Relaxed point defects in NiMn2 (I4/mmm)

Each is one defect in a periodic cell, named by the atoms that it adds and removes. Nearby atoms may have rearranged, and its site needn't be the most stable one. Unless it was free, the lattice is the bulk crystal's, which may come from another functional.

One Mn vacancy (Mn39Ni20, net moment 4.6 μB), relaxed in r2SCAN:
59
Lattice="-8.9372 -2.9791 0 2.9791 -8.9372 0 -2.9791 -2.9791 8.8455" pbc="T T T"
Ni -2.998 -8.954 0.049
Ni -5.96 -8.946 0.01
Ni 0.006 -8.939 0.01
Ni -2.98 -5.96 0.013
Ni 0.006 -5.979 0.012
Ni -5.967 -5.947 0.016
Ni -5.964 -2.974 0.011
Ni -2.965 -2.957 0.019
Ni 0.003 -2.97 0.002
Mn -1.485 -10.429 1.436
Mn -1.486 -7.455 1.433
Mn -7.451 -7.449 1.427
Mn -4.48 -7.447 1.434
Mn -4.468 -4.458 1.428
Mn -1.481 -4.464 1.424
Mn -4.521 -10.48 1.471
Mn 1.536 -7.496 1.461
Mn -7.494 -4.422 1.461
Mn -1.437 -1.438 1.462
Mn -5.958 -8.928 3.004
Mn -2.992 -8.948 2.989
Mn -0.008 -8.938 3.01
Mn -8.942 -5.967 3.008
Mn -2.978 -5.955 2.993
Mn 0.007 -5.971 2.991
Mn -5.968 -5.942 2.987
Mn -5.947 -2.982 3.009
Mn -2.962 -2.97 2.999
Ni -7.455 -10.418 4.398
Ni -4.462 -10.42 4.398
Ni -1.489 -10.429 4.422
Ni -1.498 -7.451 4.418
Ni -7.447 -7.447 4.411
Ni -4.471 -7.44 4.414
Ni -7.443 -4.476 4.396
Ni -4.458 -4.465 4.422
Ni -1.486 -4.476 4.424
Ni -1.499 -1.499 4.408
Mn -5.959 -11.914 5.752
Mn -2.998 -11.919 5.83
Mn -8.924 -8.945 5.839
Mn -5.958 -8.949 5.83
Mn -2.993 -8.947 5.838
Mn 0.012 -8.931 5.832
Mn -5.967 -5.95 5.833
Mn -8.931 -5.944 5.832
Mn -2.978 -5.963 5.85
Mn -2.97 -2.971 5.857
Mn -7.426 -13.384 7.417
Mn -7.439 -10.437 7.43
Mn -4.49 -10.447 7.428
Mn -1.499 -10.422 7.417
Mn -10.409 -7.454 7.417
Mn -4.473 -7.451 7.428
Mn -1.49 -7.456 7.426
Mn -7.44 -7.441 7.432
Mn -7.46 -4.455 7.427
Mn -4.475 -4.47 7.417
Ni -2.971 -2.975 8.773

One Ni vacancy (Mn40Ni19, net moment 0.8 μB), relaxed in r2SCAN:
59
Lattice="-8.9372 -2.9791 0 2.9791 -8.9372 0 -2.9791 -2.9791 8.8455" pbc="T T T"
Ni -0.056 -8.933 0.001
Ni -2.979 -5.958 0
Ni 0.013 -5.973 0.002
Ni -5.902 -2.984 -0.001
Ni -2.964 -2.968 0.009
Ni -0.004 -3.035 0.006
Mn -4.515 -10.47 1.372
Mn -1.495 -10.422 1.432
Mn 1.537 -7.49 1.375
Mn -7.443 -7.45 1.432
Mn -4.471 -7.443 1.425
Mn -1.499 -7.45 1.428
Mn -4.464 -4.471 1.431
Mn -1.485 -4.481 1.434
Mn -7.492 -4.422 1.377
Mn -1.441 -1.439 1.38
Mn -5.956 -11.91 3.042
Mn -3.003 -8.954 2.991
Mn -5.958 -8.949 3.001
Mn 0.01 -8.932 2.992
Mn -2.979 -5.964 2.998
Mn 0.022 -5.979 2.992
Mn -8.931 -5.947 2.991
Mn -5.976 -5.945 2.992
Mn -5.975 -2.978 2.992
Mn -2.961 -2.961 2.965
Ni -1.488 -10.429 4.396
Ni -1.492 -7.455 4.419
Ni -7.445 -7.441 4.427
Ni -4.469 -7.448 4.423
Ni -7.449 -4.467 4.449
Ni -4.465 -4.46 4.391
Ni -1.484 -4.469 4.391
Ni -1.49 -1.49 4.423
Ni -7.454 -10.427 4.455
Ni -4.472 -10.436 4.455
Mn -5.958 -8.931 5.848
Mn -2.98 -5.947 5.844
Mn -2.981 -2.986 5.804
Mn -5.976 -11.934 5.881
Mn -2.963 -11.917 5.854
Mn -2.961 -8.95 5.854
Mn -8.96 -8.917 5.854
Mn -0.006 -8.949 5.854
Mn -8.947 -5.963 5.853
Mn -5.934 -5.942 5.854
Mn -7.452 -10.414 7.411
Mn -4.473 -10.424 7.415
Mn -4.466 -7.452 7.421
Mn -7.438 -7.446 7.417
Mn -1.494 -7.446 7.413
Mn -7.442 -4.473 7.414
Mn -7.496 -13.456 7.465
Mn -1.445 -10.473 7.468
Mn -10.474 -7.405 7.471
Mn -4.422 -4.426 7.474
Ni -8.933 -11.86 8.839
Ni -5.973 -11.927 8.836
Ni -8.95 -8.923 8.844
